Relaxed structures: Im-3m Cs(111) on Pm-3m Ni3Si(111)

1 cell of Cs(111) on 3 of Ni3Si(111), with [1-10] along [1-21]; the film is strained by −2.8% and −2.8% in the plane and +3.0% along its normal. The learned potential PET-MAD placed the film on the substrate, for up to three pairs of terminations. DFT then relaxed up to 6 Å on each side of the interface, with the rest of the substrate held and the rest of the film rigid, and the same atoms of each slab alone.

The interface (Cs7Ni54Si18), relaxed in r2SCAN+rVV10:
79
Lattice="0 8.4701 0 -7.3353 -4.235 0 0 0 36" pbc="T T F"
Ni -7.333 -2.803 6.503
Si -4.891 -2.818 6.512
Ni -6.12 -0.71 6.501
Ni -3.648 -0.71 6.508
Ni -1.23 -0.71 6.501
Ni -4.888 1.432 6.503
Si -2.446 1.417 6.512
Ni -6.093 3.525 6.508
Ni -3.675 3.525 6.501
Ni -1.203 3.525 6.508
Ni -2.443 5.667 6.503
Si -0.001 5.652 6.512
Si -7.331 -1.409 8.448
Si -2.441 -1.409 8.448
Si -4.886 2.826 8.448
Ni -6.12 -3.525 8.486
Ni -4.891 -1.407 8.485
Ni -6.117 0.707 8.481
Ni -3.675 0.71 8.486
Ni -1.227 0.707 8.481
Ni -2.446 2.828 8.485
Ni -3.672 4.942 8.481
Ni -1.23 4.945 8.486
Ni -0.001 7.063 8.485
Si -7.334 -4.233 10.467
Ni -6.115 -2.114 10.459
Ni -3.667 -2.118 10.457
Si -4.889 0.002 10.467
Ni -2.447 -0.001 10.458
Ni -6.112 2.117 10.457
Ni -3.67 2.121 10.459
Ni -1.222 2.117 10.457
Ni -4.893 4.234 10.458
Si -2.444 4.237 10.467
Ni -0.002 4.234 10.458
Ni -1.225 6.356 10.459
Si -4.892 -2.822 12.447
Si -2.447 1.413 12.447
Si -0.002 5.648 12.447
Ni -6.117 -0.704 12.46
Ni -3.669 -0.706 12.458
Ni -1.227 -0.704 12.46
Ni -4.891 1.416 12.46
Ni -0.001 1.415 12.461
Ni -6.114 3.53 12.458
Ni -3.672 3.531 12.46
Ni -1.224 3.529 12.458
Ni -2.447 5.651 12.46
Ni -1.217 4.944 14.448
Ni -0.001 7.052 14.448
Ni -6.107 -3.526 14.451
Ni -4.892 -1.418 14.451
Si -2.446 -1.411 14.459
Ni -6.116 0.709 14.452
Ni -3.662 0.71 14.451
Ni -1.226 0.709 14.454
Si -4.889 2.824 14.459
Ni -2.446 2.817 14.451
Si 0 2.822 14.459
Ni -3.671 4.944 14.454
Ni -6.134 -2.106 16.444
Ni -3.647 -2.104 16.442
Si -4.887 -0.001 16.435
Ni -2.446 -0.025 16.442
Si 0 0.001 16.436
Ni -6.09 2.131 16.436
Ni -3.688 2.129 16.445
Ni -1.202 2.13 16.443
Ni -4.89 4.21 16.441
Si -2.446 4.233 16.436
Ni 0 4.208 16.435
Ni -1.245 6.365 16.438
Cs -0.026 5.651 19.275
Cs -4.914 -2.81 19.366
Cs -2.475 1.413 19.388
Cs -0.052 5.737 23.88
Cs -4.934 -2.726 25.772
Cs -2.495 1.504 27.539
Cs -0.045 5.75 29.311

The strained slab of Im-3m Cs(111) alone (Cs7), relaxed in r2SCAN+rVV10:
7
Lattice="0 8.4701 0 -7.3353 -4.235 0 0 0 24" pbc="T T F"
Cs -0.071 5.704 6.586
Cs -4.969 -2.777 8.342
Cs -2.524 1.457 10.1
Cs -0.08 5.686 11.983
Cs -4.962 -2.777 13.875
Cs -2.523 1.453 15.642
Cs -0.073 5.699 17.414
